Relaxed structures from a DFT study of these cases:
- MoCl5 adsorbed on a full inhibitor layer of 3-hexyne (bound by hexyne + H* → C6H11*; 2.7 per nm²) on amorphous TiO2 with 4.1 OH per nm²
- the reaction O-H* + MoCl5 → O-MoCl4* + HCl at a full inhibitor layer of 3-hexyne (bound by hexyne + H* → C6H11*; 2.7 per nm²) on amorphous TiO2 with 4.1 OH per nm²
- the reaction MoCl5 → MoCl4* + Cl* at a full inhibitor layer of 3-hexyne (bound by hexyne + H* → C6H11*; 2.7 per nm²) on amorphous TiO2 with 4.1 OH per nm²
- the reaction O-[C6H11]* + MoCl5 → O-MoCl4* + [C6H11]Cl at a full inhibitor layer of 3-hexyne (bound by hexyne + H* → C6H11*; 2.7 per nm²) on amorphous TiO2 with 4.1 OH per nm²
- MoCl5 adsorbed on a full inhibitor layer of 3-hexyne (bound by hexyne + H* → C6H11*; 2.7 per nm²), less one molecule per cell, on amorphous TiO2 with 4.1 OH per nm²
- the reaction MoCl5 → MoCl4* + Cl* at a full inhibitor layer of 3-hexyne (bound by hexyne + H* → C6H11*; 2.7 per nm²), less one molecule per cell, on amorphous TiO2 with 4.1 OH per nm²
- the reaction O-H* + MoCl5 → O-MoCl4* + HCl at a full inhibitor layer of 3-hexyne (bound by hexyne + H* → C6H11*; 2.7 per nm²), less one molecule per cell, on amorphous TiO2 with 4.1 OH per nm²
- the reaction O-[C6H11]* + MoCl5 → O-MoCl4* + [C6H11]Cl at a full inhibitor layer of 3-hexyne (bound by hexyne + H* → C6H11*; 2.7 per nm²), less one molecule per cell, on amorphous TiO2 with 4.1 OH per nm²

They can include metastable forms and reference structures, such as a clean host or a free molecule. Learned potentials proposed many of the starting structures, and made any amorphous part.

A slab (C18H36O75Ti36), relaxed in r2SCAN+rVV10 with the first 47 atoms held:
165
Lattice="13 0 0 -6.5 11.2583 0 0 0 30" pbc="T T F"
O 7.145 3.862 6
O -3.152 5.491 6.403
O 4.19 3.112 6.476
O 3.922 0.177 6.751
Ti 8.773 4.061 6.781
O -2.293 8.465 6.923
O 9.6 2.466 7.042
Ti 5.65 3.967 7.07
Ti -2.344 6.75 7.475
Ti 3.905 1.723 7.724
O 5.365 5.664 7.66
Ti -2.189 10.043 7.885
O -0.652 6.258 7.987
Ti 9.406 1.253 8.396
O 8.118 4.448 8.43
O 4.618 8.38 8.356
O 4.009 11.092 8.418
O 5.609 2.754 8.466
O 7.615 0.843 8.588
O 2.293 1.978 8.579
O -0.467 9.516 8.633
O -3.709 9.711 8.83
Ti 5.281 6.845 9.042
O 4.681 0.531 9.054
O -3.212 6.684 9.059
O 7.301 7.459 9.077
O 1.489 4.777 9.332
O 6.505 10.214 9.357
Ti 4.756 9.804 9.48
Ti 6.247 1.338 9.596
Ti 8.244 5.801 9.605
Ti 0.101 5.889 9.558
Ti -5.105 9.102 9.731
O 9.809 2.031 9.945
O 3.756 6.204 9.909
Ti 1.299 1.832 10.098
Ti 0.307 9.35 10.187
O 2.165 9.78 10.227
O -0.526 1.768 10.281
O 6.402 5.481 10.282
O 0.693 7.411 10.531
Ti 2.87 4.807 10.566
O -1.097 5.112 10.661
O 4.293 3.589 10.766
O 5.373 8.192 10.752
O -0.17 11.157 10.923
O 1.778 0.325 10.963
O 6.78 2.577 11.065
Ti 10.989 1.416 11.194
O 8.901 5.039 11.156
O 1.804 3.082 11.34
O -1.382 8.985 11.269
O 4.386 10.72 11.273
Ti 5.802 4.266 11.448
O -4.383 8.749 11.427
Ti -2.455 4.945 11.836
Ti 2.662 10.141 11.961
O 10.705 3.046 12.139
O 1.959 5.511 12.104
O 8.762 0.728 12.16
Ti 1.525 7.301 12.29
Ti -2.832 8.566 12.327
O 4.686 5.608 12.37
Ti 5.085 7.522 12.375
O 3.132 8.138 12.358
O 0.939 9.358 12.438
O -2.427 6.756 12.531
Ti -0.757 10.42 12.614
Ti 2.142 0.081 12.73
Ti 7.444 1.856 12.674
O -2.704 10.602 12.732
O 6.811 7.001 12.986
O 11.907 1.174 13.095
Ti 1.854 3.402 13.208
O 6.32 3.893 13.309
O 6.233 0.755 13.449
O 5.45 8.966 13.532
O 2.156 1.648 13.58
O -5.591 10.343 13.625
O -2.248 4.726 13.786
Ti -1.484 2.985 13.88
O 0.54 6.919 13.868
O -1.155 9.135 13.94
O 0.239 3.651 13.958
H 0.282 5.991 13.99
Ti 7.328 8.364 14.029
O 3.467 10.497 14.034
Ti 5.407 10.817 13.979
O 8.36 2.618 14.122
O -3.763 8.178 14.058
O 3.227 4.021 14.23
Ti 4.751 4.964 14.194
Ti -2.919 6.431 14.433
O 4.319 6.687 14.682
H 7.082 0.388 14.889
Ti 7.475 4.18 15.044
O 8.533 5.617 15.022
Ti -0.382 8.267 15.309
O 10.736 2.389 15.38
H -3.056 10.308 15.384
O 7.825 0.348 15.523
O -1.576 6.788 15.507
O 1.372 8.859 15.548
H 1.032 1.721 15.679
O 5.869 4.71 15.655
O 6.774 8.039 15.709
Ti 2.683 10.061 15.658
O 5.816 11.237 15.658
Ti 9.006 1.871 15.801
Ti 5.04 7.581 16.114
H 3.804 1.341 16.186
O 4.016 9.04 16.379
O 8.125 3.207 16.534
C -3.068 10.475 16.468
H 5.25 0.395 16.553
C 0.778 1.587 16.731
O -1.15 9.098 16.725
C -0.156 0.409 16.83
C 4.189 0.509 16.78
H -4.116 10.544 16.765
O 9.666 0.342 16.91
H -0.659 3.228 16.88
C -2.449 9.267 17.101
H 1.71 1.317 17.233
H 1.027 3.682 17.16
H 10.571 0.344 17.268
C 0.279 2.904 17.329
H 0.122 5.895 17.567
O 4.914 6.67 17.666
H 2.439 7.332 17.67
H 4.106 0.77 17.837
H 5.329 3.824 17.843
C -3.018 8.361 17.908
H 5.379 10.149 17.891
H 8.065 7.463 18.002
C 6.025 11.02 17.967
H -4.981 9.205 18.069
H -2.382 7.537 18.222
H 3.684 3.378 18.299
H 0.123 2.82 18.406
C 2.677 6.547 18.384
C -4.419 8.337 18.419
C 3.952 6.142 18.471
H 0.046 7.407 18.477
C 0.193 6.328 18.568
C 4.642 3.734 18.685
H -0.635 5.929 19.157
C 1.541 6.018 19.209
C -0.01 0.147 19.332
H 0.803 0.875 19.277
H 5.036 2.982 19.372
H 1.641 4.938 19.354
C 4.47 5.081 19.392
H 11.436 1.611 19.752
H 5.434 5.416 19.785
H 6.9 10.518 19.825
C -4.472 8.25 19.945
C 11.847 0.699 20.19
H 3.791 4.98 20.24
H 1.562 6.459 20.215
H -3.921 7.376 20.302
H 7.499 8.16 20.3
H 4.536 11.231 20.267
H -4.022 9.132 20.406
H 12.191 0.929 21.2

A slab (C18H36O75Ti36), relaxed in r2SCAN+rVV10 with the first 47 atoms held:
165
Lattice="13 0 0 -6.5 11.2583 0 0 0 30" pbc="T T F"
O 7.145 3.862 6
O -3.152 5.491 6.403
O 4.19 3.112 6.476
O 3.922 0.177 6.751
Ti 8.773 4.061 6.781
O -2.293 8.465 6.923
O 9.6 2.466 7.042
Ti 5.65 3.967 7.07
Ti -2.344 6.75 7.475
Ti 3.905 1.723 7.724
O 5.365 5.664 7.66
Ti -2.189 10.043 7.885
O -0.652 6.258 7.987
Ti 9.406 1.253 8.396
O 8.118 4.448 8.43
O 4.618 8.38 8.356
O 4.009 11.092 8.418
O 5.609 2.754 8.466
O 7.615 0.843 8.588
O 2.293 1.978 8.579
O -0.467 9.516 8.633
O -3.709 9.711 8.83
Ti 5.281 6.845 9.042
O 4.681 0.531 9.054
O -3.212 6.684 9.059
O 7.301 7.459 9.077
O 1.489 4.777 9.332
O 6.505 10.214 9.357
Ti 4.756 9.804 9.48
Ti 6.247 1.338 9.596
Ti 8.244 5.801 9.605
Ti 0.101 5.889 9.558
Ti -5.105 9.102 9.731
O 9.809 2.031 9.945
O 3.756 6.204 9.909
Ti 1.299 1.832 10.098
Ti 0.307 9.35 10.187
O 2.165 9.78 10.227
O -0.526 1.768 10.281
O 6.402 5.481 10.282
O 0.693 7.411 10.531
Ti 2.87 4.807 10.566
O -1.097 5.112 10.661
O 4.293 3.589 10.766
O 5.373 8.192 10.752
O -0.17 11.157 10.923
O 1.778 0.325 10.963
O 6.774 2.548 11.144
Ti 10.98 1.428 11.2
O 8.879 5.024 11.152
O -1.391 8.983 11.223
O 1.81 3.082 11.336
O 4.396 10.732 11.256
Ti 5.813 4.235 11.442
O -4.402 8.844 11.458
Ti -2.466 4.958 11.815
Ti 2.675 10.151 11.95
O 10.677 3.064 12.141
O 1.951 5.505 12.1
O 8.824 0.751 12.18
O 4.657 5.592 12.32
Ti 1.517 7.292 12.276
O 3.121 8.125 12.307
Ti -2.797 8.614 12.306
Ti 5.067 7.511 12.36
O 0.931 9.356 12.428
O -2.488 6.784 12.474
Ti -0.705 10.468 12.627
Ti 2.153 0.07 12.726
O -2.657 10.673 12.721
Ti 7.527 1.863 12.789
O 6.798 6.962 12.983
O 11.878 1.198 13.123
Ti 1.852 3.399 13.208
O 6.217 3.895 13.383
O 5.518 8.989 13.415
O 6.422 0.645 13.585
O 2.167 1.643 13.56
O -2.189 4.79 13.747
O -5.589 10.399 13.719
O 0.485 6.86 13.828
Ti -1.497 3.029 13.876
O 0.239 3.657 13.949
H 0.241 5.926 13.936
O -1.226 9.075 13.852
O 3.498 10.36 13.894
Ti 5.43 10.813 13.933
O -3.791 8.195 14.044
Ti 7.312 8.348 13.992
Ti 4.69 5.021 14.132
O 8.33 2.674 14.213
O 3.19 4.037 14.26
Ti -2.941 6.466 14.379
O 4.239 6.767 14.533
Ti 7.399 4.252 15.041
O 8.554 5.598 14.958
Ti -0.408 8.24 15.204
O 1.388 8.836 15.311
H 7.641 0.319 15.388
O 10.758 2.57 15.431
H -3.168 10.142 15.44
O -1.638 6.846 15.501
Ti 2.828 9.796 15.5
O 5.843 5.133 15.622
O 6.747 7.988 15.677
O 5.516 11.152 15.691
H 1.317 1.011 15.836
O 8.448 0.301 15.935
H 5.237 0.379 16.002
H 3.725 1.281 15.996
Ti 5.135 7.258 16.101
Ti 9.16 2.125 16.233
H 0.076 2.178 16.192
O 4.031 8.786 16.321
C 4.279 0.492 16.511
C -2.996 10.432 16.483
C 0.638 1.345 16.629
O 7.928 3.381 16.583
H 0.934 4.698 16.631
O -1 9.136 16.669
C 12.646 0.246 16.859
H -3.978 10.546 16.946
H 0.101 6.178 17.117
C -2.263 9.312 17.156
H 2.518 6.999 17.374
H 4.478 0.815 17.534
H 2.069 2.682 17.489
C 0.491 5.225 17.481
H 8.313 6.644 17.542
O 9.856 1.685 17.829
C 1.43 1.86 17.819
H -0.369 4.65 17.833
O 4.997 6.689 17.828
H 5.01 10.101 17.83
H 10.702 1.222 17.949
H 4.747 3.312 17.957
C 5.767 10.865 17.98
C 2.718 6.185 18.07
C -2.713 8.483 18.106
H -4.773 9.075 18.146
H 6.211 4.26 18.205
H 2.077 1.098 18.25
C 4.001 5.953 18.394
H -2.01 7.727 18.451
H 0.776 2.243 18.604
C 1.517 5.46 18.587
C 8.371 6.968 18.583
C 5.339 3.844 18.707
C -4.092 8.4 18.671
H 1.805 4.509 19.037
H 7.37 6.889 19.011
H 9.026 6.273 19.114
H 5.686 3.119 19.446
C 4.509 4.941 19.372
H 1.039 6.045 19.384
C 6.258 10.998 19.396
H -5.655 11.08 19.43
H -4.088 8.711 19.725
H 6.179 8.868 19.792
H 12.374 0.658 19.858
H 3.672 4.512 19.923
H 5.13 5.473 20.101
C 5.809 9.799 20.226
H 4.719 9.735 20.259
H 6.176 9.87 21.25

A slab (C18Cl5H36MoO75Ti36, net moment 1 μB), relaxed in r2SCAN+rVV10 with the first 47 atoms held:
171
Lattice="13 0 0 -6.5 11.2583 0 0 0 30" pbc="T T F"
O 7.145 3.862 6
O -3.152 5.491 6.403
O 4.19 3.112 6.476
O 3.922 0.177 6.751
Ti 8.773 4.061 6.781
O -2.293 8.465 6.923
O 9.6 2.466 7.042
Ti 5.65 3.967 7.07
Ti -2.344 6.75 7.475
Ti 3.905 1.723 7.724
O 5.365 5.664 7.66
Ti -2.189 10.043 7.885
O -0.652 6.258 7.987
Ti 9.406 1.253 8.396
O 8.118 4.448 8.43
O 4.618 8.38 8.356
O 4.009 11.092 8.418
O 5.609 2.754 8.466
O 7.615 0.843 8.588
O 2.293 1.978 8.579
O -0.467 9.516 8.633
O -3.709 9.711 8.83
Ti 5.281 6.845 9.042
O 4.681 0.531 9.054
O -3.212 6.684 9.059
O 7.301 7.459 9.077
O 1.489 4.777 9.332
O 6.505 10.214 9.357
Ti 4.756 9.804 9.48
Ti 6.247 1.338 9.596
Ti 8.244 5.801 9.605
Ti 0.101 5.889 9.558
Ti -5.105 9.102 9.731
O 9.809 2.031 9.945
O 3.756 6.204 9.909
Ti 1.299 1.832 10.098
Ti 0.307 9.35 10.187
O 2.165 9.78 10.227
O -0.526 1.768 10.281
O 6.402 5.481 10.282
O 0.693 7.411 10.531
Ti 2.87 4.807 10.566
O -1.097 5.112 10.661
O 4.293 3.589 10.766
O 5.373 8.192 10.752
O -0.17 11.157 10.923
O 1.778 0.325 10.963
O 6.772 2.555 11.137
Ti 10.984 1.422 11.201
O 8.884 5.037 11.159
O -1.378 8.99 11.24
O 1.808 3.087 11.33
O 4.392 10.728 11.265
Ti 5.797 4.255 11.445
O -4.404 8.808 11.453
Ti -2.462 4.959 11.821
Ti 2.687 10.108 11.967
O 10.691 3.065 12.138
O 1.932 5.504 12.094
O 8.83 0.745 12.18
O 4.621 5.59 12.294
Ti 1.514 7.294 12.277
O 3.121 8.134 12.299
Ti -2.808 8.605 12.302
Ti 5.074 7.514 12.369
O 0.94 9.351 12.429
O -2.432 6.781 12.484
Ti -0.719 10.438 12.64
Ti 2.15 0.083 12.736
Ti 7.52 1.827 12.718
O -2.667 10.643 12.732
O 6.801 6.966 12.953
O 11.843 1.202 13.137
Ti 1.825 3.415 13.2
O 6.195 3.945 13.381
O 5.522 8.999 13.399
O 6.419 0.657 13.567
O 2.174 1.669 13.55
O -5.584 10.409 13.7
O -2.237 4.763 13.762
O 0.512 6.874 13.84
Ti -1.512 3.007 13.882
O 0.201 3.651 13.942
H 0.254 5.944 13.949
Ti 7.335 8.378 13.939
O -1.171 9.091 13.892
O -3.759 8.201 14.017
O 3.467 10.376 13.973
Ti 5.35 10.802 13.968
Ti 4.629 5.061 14.114
O 8.33 2.727 14.15
O 3.125 4.084 14.27
Ti -2.907 6.475 14.379
O 4.261 6.789 14.48
O 8.54 5.662 14.939
Ti 7.346 4.366 14.974
H 7.529 0.323 15.146
Ti -0.363 8.236 15.259
O 1.433 8.829 15.385
H -3.253 9.979 15.419
O 10.697 2.542 15.458
O -1.598 6.824 15.492
H 0.95 1.42 15.568
O 5.817 5.199 15.612
O 6.824 7.994 15.621
O 8.308 0.399 15.736
Ti 2.837 9.812 15.672
O 5.522 11.176 15.699
H 3.55 1.088 15.823
Ti 8.985 2.181 15.901
Ti 5.241 7.24 16.089
H 5.093 0.31 16.179
O 4.16 8.754 16.189
C 4.051 0.39 16.496
O 7.87 3.441 16.488
H 0.863 5.766 16.544
C -3.126 10.279 16.464
C 0.736 1.346 16.636
O -1.054 9.115 16.676
C 12.683 0.297 16.837
H -0.519 3.123 16.86
H 1.224 3.416 16.928
H -4.127 10.313 16.898
H 1.656 0.99 17.102
C -2.343 9.189 17.129
C 0.429 2.724 17.215
H 4.044 0.819 17.499
C 0.572 6.097 17.546
H 0.374 7.175 17.528
H 2.833 7.386 17.524
H 5.511 3.652 17.672
H 3.764 3.406 17.818
H -0.363 5.601 17.804
O 9.392 1.656 17.853
O 5.263 6.769 17.856
H 8.384 7.207 17.88
C -2.775 8.243 17.973
H 5.106 10.206 18.001
C 5.868 10.977 18.002
C 2.954 6.472 18.092
H 0.383 2.693 18.304
H -2.039 7.499 18.273
H -4.795 8.888 18.31
Cl 2.492 9.991 18.255
C 4.684 3.593 18.38
C 4.207 6.07 18.363
C 1.689 5.823 18.548
C -4.16 8.012 18.475
H 1.822 4.748 18.687
Cl 6.348 0.349 19.036
H 4.866 2.742 19.037
H 1.028 0.369 19.19
Mo 8.512 0.962 19.16
C 4.568 4.881 19.197
C -0.022 0.076 19.32
H 1.389 6.225 19.525
H -0.525 0.966 19.722
Cl -1.888 4.213 19.692
H 5.517 5.089 19.697
C -4.173 7.588 19.942
H 9.89 3.866 19.962
H 3.811 4.757 19.975
H 6.883 9.311 19.981
Cl 7.862 2.983 20.125
H -3.514 6.73 20.093
H 7.824 7.299 20.261
C 6.363 10.199 20.331
H 5.317 9.927 20.484
H -3.823 8.393 20.593
Cl 9.671 0.407 21.009
H 6.783 10.485 21.295

A slab (C18Cl4H35MoO75Ti36, net moment 1 μB), relaxed in r2SCAN+rVV10 with the first 47 atoms held:
169
Lattice="13 0 0 -6.5 11.2583 0 0 0 30" pbc="T T F"
O 7.145 3.862 6
O -3.152 5.491 6.403
O 4.19 3.112 6.476
O 3.922 0.177 6.751
Ti 8.773 4.061 6.781
O -2.293 8.465 6.923
O 9.6 2.466 7.042
Ti 5.65 3.967 7.07
Ti -2.344 6.75 7.475
Ti 3.905 1.723 7.724
O 5.365 5.664 7.66
Ti -2.189 10.043 7.885
O -0.652 6.258 7.987
Ti 9.406 1.253 8.396
O 8.118 4.448 8.43
O 4.618 8.38 8.356
O 4.009 11.092 8.418
O 5.609 2.754 8.466
O 7.615 0.843 8.588
O 2.293 1.978 8.579
O -0.467 9.516 8.633
O -3.709 9.711 8.83
Ti 5.281 6.845 9.042
O 4.681 0.531 9.054
O -3.212 6.684 9.059
O 7.301 7.459 9.077
O 1.489 4.777 9.332
O 6.505 10.214 9.357
Ti 4.756 9.804 9.48
Ti 6.247 1.338 9.596
Ti 8.244 5.801 9.605
Ti 0.101 5.889 9.558
Ti -5.105 9.102 9.731
O 9.809 2.031 9.945
O 3.756 6.204 9.909
Ti 1.299 1.832 10.098
Ti 0.307 9.35 10.187
O 2.165 9.78 10.227
O -0.526 1.768 10.281
O 6.402 5.481 10.282
O 0.693 7.411 10.531
Ti 2.87 4.807 10.566
O -1.097 5.112 10.661
O 4.293 3.589 10.766
O 5.373 8.192 10.752
O -0.17 11.157 10.923
O 1.778 0.325 10.963
O 6.774 2.554 11.134
Ti 10.984 1.42 11.201
O 8.882 5.036 11.159
O -1.381 8.992 11.235
O 1.807 3.084 11.336
O 4.389 10.727 11.264
Ti 5.799 4.254 11.442
O -4.404 8.81 11.454
Ti -2.463 4.959 11.82
Ti 2.687 10.108 11.968
O 10.696 3.065 12.132
O 1.933 5.508 12.092
O 8.83 0.745 12.18
O 4.624 5.59 12.288
Ti 1.514 7.295 12.278
O 3.121 8.137 12.301
Ti -2.805 8.607 12.303
Ti 5.075 7.515 12.37
O 0.938 9.355 12.43
O -2.434 6.782 12.482
Ti -0.72 10.444 12.636
Ti 2.147 0.082 12.738
Ti 7.52 1.828 12.717
O -2.667 10.65 12.728
O 6.802 6.968 12.951
O 11.844 1.196 13.138
Ti 1.824 3.403 13.207
O 6.196 3.943 13.377
O 5.52 9.002 13.4
O 6.412 0.662 13.565
O 2.159 1.659 13.572
O -5.58 10.402 13.7
O -2.234 4.764 13.757
O 0.519 6.88 13.845
Ti -1.505 3.006 13.874
Ti 7.34 8.379 13.937
O -1.181 9.087 13.879
O 0.205 3.653 13.956
H 0.264 5.95 13.96
O -3.757 8.199 14.021
O 3.465 10.385 13.986
Ti 5.348 10.8 13.981
O 8.333 2.734 14.14
Ti 4.632 5.052 14.105
O 3.132 4.074 14.263
Ti -2.901 6.474 14.378
O 4.261 6.781 14.469
O 8.547 5.661 14.942
Ti 7.35 4.366 14.969
H 7.509 0.332 15.159
Ti -0.374 8.246 15.252
O 10.699 2.542 15.441
O 1.415 8.838 15.402
H -3.274 10.031 15.435
O -1.584 6.815 15.49
O 5.818 5.198 15.606
O 6.824 7.996 15.618
O 8.296 0.409 15.736
Ti 2.827 9.814 15.684
O 5.545 11.175 15.71
H 0.96 1.477 15.773
Ti 8.987 2.18 15.893
H 3.497 1.128 15.962
Ti 5.242 7.232 16.07
O 4.143 8.732 16.163
H 5.049 0.343 16.259
O 7.868 3.438 16.481
C -3.157 10.286 16.495
C 4.011 0.399 16.592
H 0.748 5.69 16.742
O -1.079 9.124 16.665
C 0.681 1.319 16.818
C 12.699 0.187 16.883
H -4.163 10.295 16.922
H -0.703 2.998 17.011
C -2.369 9.177 17.119
H 1.589 1 17.334
H 0.994 3.388 17.305
C 0.221 2.632 17.452
H 2.788 7.353 17.532
H 4.014 0.773 17.618
C 0.524 6.069 17.744
H 0.319 7.143 17.679
O 9.473 1.687 17.816
H 5.556 3.717 17.756
O 5.24 6.778 17.839
H 8.368 7.168 17.8
C -2.79 8.202 17.934
H 5.218 9.901 17.87
H 3.825 3.403 17.954
C 5.938 10.704 17.966
H -0.391 5.582 18.084
C 2.938 6.473 18.148
H -2.042 7.461 18.205
Cl 2.551 10.039 18.236
H -4.807 8.814 18.342
C 4.201 6.097 18.402
C -4.168 7.933 18.438
H 0.062 2.518 18.525
C 4.75 3.642 18.487
C 1.698 5.836 18.689
H 1.846 4.767 18.857
Cl 6.439 0.428 19.077
Mo 8.608 1.041 19.166
H 4.985 2.817 19.16
H -5.36 11.021 19.231
C 4.602 4.947 19.272
C 6.551 10.904 19.318
H 1.451 6.267 19.668
H -0.307 0.583 19.759
H 5.55 5.195 19.755
H 6.539 8.8 19.834
C -4.151 7.415 19.875
H -3.479 6.558 19.961
Cl 8.05 3.051 20.12
H 3.857 4.824 20.061
H 7.859 7.088 20.194
C 6.212 9.75 20.255
H 5.133 9.685 20.402
H -3.803 8.183 20.57
Cl 9.793 0.433 20.984
H 6.683 9.875 21.23

A slab (C18H36O75Ti36), relaxed in r2SCAN+rVV10 with the first 47 atoms held:
165
Lattice="13 0 0 -6.5 11.2583 0 0 0 30" pbc="T T F"
O 7.145 3.862 6
O -3.152 5.491 6.403
O 4.19 3.112 6.476
O 3.922 0.177 6.751
Ti 8.773 4.061 6.781
O -2.293 8.465 6.923
O 9.6 2.466 7.042
Ti 5.65 3.967 7.07
Ti -2.344 6.75 7.475
Ti 3.905 1.723 7.724
O 5.365 5.664 7.66
Ti -2.189 10.043 7.885
O -0.652 6.258 7.987
Ti 9.406 1.253 8.396
O 8.118 4.448 8.43
O 4.618 8.38 8.356
O 4.009 11.092 8.418
O 5.609 2.754 8.466
O 7.615 0.843 8.588
O 2.293 1.978 8.579
O -0.467 9.516 8.633
O -3.709 9.711 8.83
Ti 5.281 6.845 9.042
O 4.681 0.531 9.054
O -3.212 6.684 9.059
O 7.301 7.459 9.077
O 1.489 4.777 9.332
O 6.505 10.214 9.357
Ti 4.756 9.804 9.48
Ti 6.247 1.338 9.596
Ti 8.244 5.801 9.605
Ti 0.101 5.889 9.558
Ti -5.105 9.102 9.731
O 9.809 2.031 9.945
O 3.756 6.204 9.909
Ti 1.299 1.832 10.098
Ti 0.307 9.35 10.187
O 2.165 9.78 10.227
O -0.526 1.768 10.281
O 6.402 5.481 10.282
O 0.693 7.411 10.531
Ti 2.87 4.807 10.566
O -1.097 5.112 10.661
O 4.293 3.589 10.766
O 5.373 8.192 10.752
O -0.17 11.157 10.923
O 1.778 0.325 10.963
O 6.783 2.575 11.065
Ti 10.99 1.423 11.199
O 8.903 5.041 11.156
O 1.802 3.087 11.332
O -1.38 8.984 11.27
O 4.394 10.722 11.29
Ti 5.806 4.26 11.445
O -4.384 8.758 11.431
Ti -2.452 4.947 11.836
Ti 2.654 10.144 11.966
O 10.698 3.056 12.146
O 1.955 5.503 12.113
O 8.757 0.734 12.153
Ti 1.512 7.298 12.302
Ti -2.825 8.572 12.325
O 4.688 5.585 12.377
Ti 5.081 7.496 12.362
O 3.122 8.122 12.356
O 0.934 9.36 12.438
O -2.434 6.76 12.529
Ti -0.751 10.432 12.617
Ti 2.15 0.081 12.721
Ti 7.448 1.868 12.682
O -2.696 10.604 12.731
O 6.816 6.998 12.962
O 11.899 1.19 13.093
Ti 1.865 3.419 13.201
O 6.338 3.876 13.311
O 6.23 0.769 13.447
O 2.195 1.66 13.544
O 5.437 8.938 13.522
O -5.608 10.354 13.6
O -2.214 4.744 13.792
Ti -1.469 2.987 13.884
O 0.519 6.928 13.879
O -1.163 9.137 13.942
Ti 5.369 10.787 13.911
O 0.256 3.638 13.968
H 0.271 5.997 14
Ti 7.336 8.373 13.994
O 3.437 10.467 13.99
O 8.393 2.624 14.125
O -3.762 8.182 14.057
O 3.226 4.028 14.247
Ti 4.762 4.948 14.207
Ti -2.929 6.43 14.426
O 4.342 6.671 14.681
H 7.055 0.409 14.949
Ti 7.483 4.164 15.049
O 8.53 5.611 15
Ti -0.461 8.288 15.347
O 10.775 2.408 15.402
O 7.856 0.369 15.507
H 1.221 1.227 15.489
O 1.321 8.88 15.51
O -1.635 6.825 15.564
Ti 2.653 10.044 15.628
O 5.734 11.099 15.618
O 5.875 4.676 15.666
O 6.805 8.064 15.679
H -2.5 11.038 15.695
Ti 9.046 1.875 15.801
H 3.99 2.118 15.917
Ti 5.069 7.615 16.075
O 3.955 8.999 16.358
C 4.652 0.188 16.464
H 5.624 2.097 16.535
O 8.148 3.198 16.542
C 1.048 1.103 16.557
C -0.036 0.083 16.736
C 4.624 1.674 16.69
H -0.219 2.848 16.821
O -1.084 9.254 16.754
O 9.698 0.324 16.889
H 1.515 3.182 16.933
H 1.976 0.701 16.971
H 2.511 6.655 17.14
C -1.052 10.569 17.094
H 10.614 0.298 17.207
C 0.733 2.461 17.184
H 0.282 5.44 17.174
O 5.007 6.723 17.639
H 5.364 9.967 17.861
C 6.171 10.693 17.875
H 0.848 10.364 17.995
C 4.131 2.144 18.063
H 3.974 3.225 18.053
C 2.777 6.145 18.065
H 0.123 6.925 18.121
H 6.607 0.679 18.241
C 0.303 5.847 18.188
C -0.101 10.865 18.209
H 3.189 1.666 18.337
H 0.672 2.393 18.272
C 4.072 6.125 18.414
H 6.068 4.23 18.611
H -0.532 5.409 18.736
H 4.853 1.917 18.849
C 1.643 5.567 18.859
H 1.773 4.485 18.983
H 1.242 0.285 19.054
H 6.756 5.715 19.242
C -6.116 10.879 19.172
C 6.039 4.923 19.453
H -0.846 9.301 19.511
H -5.715 9.909 19.49
C -0.632 10.37 19.556
C 4.637 5.495 19.654
H -1.555 10.887 19.823
H 1.636 5.981 19.874
H 12.072 1.142 20.002
H 3.947 4.719 19.994
C 12.454 0.153 20.265
H 6.366 4.394 20.349
H 0.1 10.538 20.348
H 5.095 10.75 20.398
H 4.662 6.25 20.45
H -0.027 0.23 21.222
